Relaxed structures: amorphous Nb53Ti47 oxide

A learned potential made each cell by melting and quenching, and DFT then relaxed it at 0 K.

A cell of the glass, with its volume free (Nb16O68Ti14), relaxed in r2SCAN+rVV10:
98
Lattice="10.8797 0 0 0 10.8797 0 0 0 10.8797" pbc="T T T"
Ti 6.498 2.363 0.183
O 8.379 3.535 0.565
O 4.497 8.133 0.719
O 10.583 2.212 1.001
O 2.937 5.798 1.041
O 9.889 8.056 1.02
O 5.387 5.141 1.08
O 1.164 9.629 1.251
O 3.542 1.524 1.433
Nb 1.612 2.535 1.374
O 9.292 5.676 1.92
Nb 4.873 6.709 1.926
O 6.219 2.21 2.075
Nb 9.523 3.718 2.089
O 0.579 4.085 2.206
O 2.967 3.624 2.569
Nb 9.994 7.184 2.675
O 6.397 7.324 2.72
O 8.769 2.145 2.85
Ti 2.192 5.507 2.802
O 0.979 6.908 2.819
O 1.45 1.278 2.864
Nb 1.74 10.309 2.85
Nb 4.412 2.427 2.979
O 3.462 9.667 3.116
O 3.678 6.433 3.389
O 8.79 8.307 3.598
O 6.278 9.878 3.637
O 8.51 4.325 3.758
Nb 7.274 2.806 3.944
O 5.497 3.665 3.873
Ti 7.068 8.275 4.245
O 4.246 1.134 4.276
O 0.794 9.889 4.356
Ti 4.721 9.993 4.456
O 1.81 4.791 4.563
O 10.063 6.195 4.677
O 7.178 1.223 4.884
O 7.25 6.517 5.102
O 5.074 8.243 5.076
O 1.727 7.357 5.575
O 7.314 3.772 5.728
Nb 0.802 5.761 5.709
Nb 8.516 5.398 5.754
O 10.284 3.994 5.944
O 7.75 9.306 5.918
O 2.974 9.599 5.933
Ti 3.552 7.614 5.975
O 2.398 1.17 6.193
O 3.884 5.832 6.155
O 5.355 10.709 6.209
O 10.757 1.025 6.294
Nb 1.263 10.393 6.3
Ti 7.23 0.178 6.482
O 4.971 2.884 6.582
O 10.605 9.18 6.6
Nb 4.145 1.269 6.835
O 8.285 1.802 6.993
O 9.03 6.796 6.964
Nb 10.135 2.524 7.13
Ti 9.098 8.612 7.256
Nb 6.751 3.109 7.559
O 1.063 5.523 7.57
O 8.566 4.28 7.745
O 6.002 4.921 7.817
O 3.886 7.656 7.807
Ti 4.402 5.695 7.894
O 6.207 1.171 7.996
O 0.957 2.899 8.029
O 8.03 10.212 8.138
O 1.42 10.315 8.236
O 3.598 1.445 8.597
O 3.251 4.57 8.814
Ti 1.295 4.338 8.965
O 9.655 8.295 9.029
O 5.354 9.394 9.025
O 9.658 2.328 9.115
O 7.094 3.242 9.465
Ti 8.783 4.454 9.648
Nb 6.804 10.41 9.601
O 4.541 6.371 9.787
Nb 3.926 8.283 9.78
O 10.581 4.712 9.867
O 2.03 8.21 9.874
O 8.163 6.083 10.075
Nb 1.347 10.04 10.125
O 10.379 10.602 10.219
O 3.353 10.218 10.31
Ti 3.687 1.225 10.404
Ti 9.646 1.305 10.542
Ti 8.811 7.758 10.457
O 5.537 0.714 10.623
O 4.771 3.015 10.63
O 7.47 9.02 10.631
O 7.856 0.935 10.725
O 1.718 1.097 10.708
Ti 3.901 4.751 10.711
O 2.204 3.633 10.774
